Computed properties of Ta8CuAuGa2 (P4212)

Ta8CuAuGa2 was modelled from Ta4CuGa (I422; itself a constructed crystal) by making a 2 + 2 superlattice of Cu and Au (001) planes.

We optimised the atoms and lattice with plane-wave r2SCAN in VASP, keeping the symmetry. For comparison we relaxed it with PBEsol (VASP) and the machine-learned potential MACE-MPA-0.

Computing times, on virtual CPUs of a shared Intel Xeon server
Method | k-points | One run
r2SCAN (VASP) | 5×5×3 | 4 min on 16 CPUs
PBEsol (VASP) | 5×5×3 | 4 min on 4 CPUs
MACE-MPA-0 | n/a | under 1 s on 1 CPU
One run is the wall time to compute the 24-atom cell from scratch, at fixed geometry with those k-points, plus any analysis of its bands, orbitals and charges, which differs between methods.

The density of states is a broadened average over interpolated bands, and can be 20% or more from the value at the Fermi level itself.

The crystal is tetragonal, P4212 (No. 90), with a = 6.324 Å, c = 10.175 Å. Its sites are Au 2c (0, 1/2, 0.1280); Cu 2c (1/2, 0, 0.3775); Ga 2c (1/2, 0, 0.1301), 2c (0, 1/2, 0.3806); Ta 4e (0.153, 0.153, 0), 4f (0.156, 0.156, 1/2), 8g (0.350, 0.341, 0.2557).

Formation energy (eV/atom): r2SCAN gives −0.125, PBEsol gives −0.106, MACE-MPA-0 gives −0.083
Volume per atom (Å³): r2SCAN gives 16.96, PBEsol gives 16.66, MACE-MPA-0 gives 17.03
Bulk modulus (GPa): MACE-MPA-0 gives 207
Density of states within 0.4 eV of E_F (states/eV per atom): r2SCAN gives 0.62, PBEsol gives 0.68

It has no band gap in r2SCAN, and the states at the Fermi level are mainly Ta d.

At 0 K, MACE-MPA-0 finds no imaginary vibration at the zone centre.